Relaxed structures: CdAs2

Films of CdAs2 were cut with (001) or (100) faces. Each has the bulk's composition, and bare surfaces. The in-plane lattice was held at the bulk's, and all atoms relaxed.

CdAs2 (P41212), relaxed in HSE06:
{"group": "P4_12_12", "cell": {"a": 5.645, "c": 20.759}, "sites": [["As", "8b", 0.0096, 0.0215, 0.1265], ["As", "8b", 0.1839, 0.7058, 0.0611], ["Cd", "8b", 0.1316, 0.3531, 0.2994]]}

The (001) surface of CdAs2 (P41212), 15.5 Å film, relaxed in HSE06:
18
Lattice="5.6466 0 0 0 5.6466 0 0 0 26.4524" pbc="T T F"
As 1.313 1.648 6.513
Cd 5.147 3.508 6.929
As 0.17 0.16 8.018
As 2.872 2.778 8.052
As 3.981 1.096 9.363
Cd 2.1 4.866 9.619
Cd 4.808 2.129 11.656
As 1.044 4.021 11.898
As 0.055 0.163 13.245
As 2.768 2.986 13.208
As 1.779 1.197 14.554
Cd 3.662 4.952 14.797
Cd 0.723 2.043 16.833
As 4.489 3.92 17.089
As 2.653 2.983 18.435
As 5.598 5.602 18.4
Cd 3.323 0.685 19.523
As 1.511 4.471 19.94

The (001) surface of CdAs2 (P41212), 15.5 Å film, relaxed in PBEsol:
18
Lattice="5.6026 0 0 0 5.6026 0 0 0 26.4524" pbc="T T F"
As 1.322 1.615 6.538
Cd 5.132 3.449 7.001
As 0.189 0.136 8.059
As 2.854 2.77 8.095
As 3.955 1.084 9.416
Cd 2.1 4.833 9.655
Cd 4.773 2.136 11.664
As 1.029 4 11.89
As 0.032 0.187 13.244
As 2.769 2.989 13.208
As 1.772 1.199 14.563
Cd 3.631 4.937 14.789
Cd 0.701 2.031 16.798
As 4.449 3.886 17.036
As 2.613 2.938 18.393
As 5.55 5.572 18.357
Cd 3.272 0.648 19.452
As 1.479 4.417 19.915

The (001) surface of CdAs2 (P41212), 15.5 Å film, relaxed in r2SCAN:
18
Lattice="5.6377 0 0 0 5.6377 0 0 0 26.4524" pbc="T T F"
As 1.326 1.627 6.514
Cd 5.154 3.481 6.944
As 0.18 0.145 8.019
As 2.873 2.777 8.063
As 3.987 1.099 9.378
Cd 2.111 4.868 9.626
Cd 4.812 2.139 11.657
As 1.047 4.027 11.892
As 2.772 2.993 13.202
As 0.047 0.174 13.25
As 1.772 1.209 14.561
Cd 3.645 4.958 14.796
Cd 0.708 2.05 16.826
As 4.469 3.918 17.074
As 2.638 2.964 18.433
As 5.584 5.596 18.389
Cd 3.303 0.662 19.509
As 1.492 4.446 19.939

The (100) surface of CdAs2 (P41212), 8.4 Å film, relaxed in HSE06:
36
Lattice="5.6466 0 0 0 20.776 0 0 0 20.9484" pbc="T T F"
As 4.295 10.052 6.49
As 5.511 8.158 6.704
As 1.433 15.753 7.281
As 0.023 13.842 7.374
Cd 1.901 9.777 7.558
As 5.198 1.376 7.697
Cd 1.813 2.499 7.668
Cd 4.363 19.69 8.316
As 4.014 3.341 8.61
Cd 4.486 6.532 8.557
Cd 3.555 14.892 8.7
As 0.459 17.666 8.669
As 0.889 11.991 8.87
As 2.31 7.773 9.524
As 2.115 19.227 9.632
Cd 0.871 0.833 10.25
As 2.637 12.888 10.245
As 0.72 6.164 10.477
As 4.926 16.552 10.471
As 3.009 2.5 10.704
Cd 4.776 11.221 10.699
As 3.531 8.839 11.317
As 3.337 18.161 11.425
As 4.757 1.603 12.079
Cd 2.092 4.504 12.249
As 5.188 7.278 12.279
As 1.632 13.729 12.338
Cd 1.161 16.92 12.391
Cd 1.284 9.302 12.632
As 0.449 11.764 13.252
Cd 3.833 12.887 13.28
Cd 3.746 20.165 13.391
As 5.623 3.454 13.574
As 4.214 5.365 13.668
As 0.136 18.546 14.245
As 1.352 20.44 14.459

The (100) surface of CdAs2 (P41212), 8.4 Å film, relaxed in PBEsol:
36
Lattice="5.6026 0 0 0 20.5704 0 0 0 20.9484" pbc="T T F"
As 5.423 8.098 6.977
As 4.294 10.083 7.145
As 1.349 15.51 7.124
As 5.564 13.599 7.29
As 5.136 1.543 7.645
Cd 1.876 9.49 7.808
Cd 1.797 2.594 7.886
As 0.389 17.529 8.443
Cd 4.362 19.683 8.379
Cd 3.452 14.716 8.531
As 4.003 3.457 8.744
Cd 4.523 6.291 8.773
As 0.816 11.794 8.839
As 2.064 19.045 9.493
As 2.374 7.586 9.683
As 2.604 12.781 10.149
Cd 0.91 0.79 10.247
As 4.845 16.343 10.222
As 0.758 6.058 10.726
Cd 4.692 11.075 10.702
As 2.999 2.495 10.799
As 3.229 17.871 11.265
As 3.538 8.76 11.455
As 4.787 1.509 12.109
As 1.6 13.742 12.204
Cd 1.079 16.576 12.175
Cd 2.151 4.431 12.417
As 5.213 7.244 12.505
Cd 1.241 9.398 12.569
Cd 3.806 12.88 13.062
Cd 3.727 19.775 13.141
As 0.467 11.828 13.304
As 0.038 3.313 13.658
As 4.254 5.225 13.825
As 1.308 20.368 13.804
As 0.18 18.383 13.972

The (100) surface of CdAs2 (P41212), 8.4 Å film, relaxed in r2SCAN:
36
Lattice="5.6377 0 0 0 20.7221 0 0 0 20.9484" pbc="T T F"
As 4.28 9.972 6.638
As 5.46 8.062 6.915
As 1.397 15.647 7.148
As 0.034 13.737 7.316
As 5.102 1.536 7.628
Cd 1.903 9.584 7.607
Cd 1.715 2.641 7.812
Cd 4.356 19.791 8.343
As 0.419 17.685 8.498
Cd 3.528 14.857 8.561
As 3.942 3.438 8.705
Cd 4.491 6.331 8.73
As 0.929 11.899 8.841
As 2.069 19.217 9.546
As 2.368 7.711 9.641
As 2.677 12.869 10.161
Cd 0.833 0.829 10.261
As 4.883 16.533 10.282
As 0.754 6.172 10.667
Cd 4.805 11.19 10.688
As 2.96 2.508 10.787
As 3.27 18.073 11.307
As 3.568 8.856 11.402
As 4.708 1.538 12.107
As 1.696 13.799 12.243
Cd 1.147 16.692 12.218
Cd 2.109 4.496 12.388
As 5.219 7.324 12.45
Cd 1.282 9.43 12.605
Cd 3.923 13.002 13.137
As 0.536 11.897 13.32
Cd 3.734 19.946 13.342
As 5.604 3.376 13.633
As 4.241 5.286 13.801
As 0.178 18.423 14.033
As 1.358 20.333 14.311
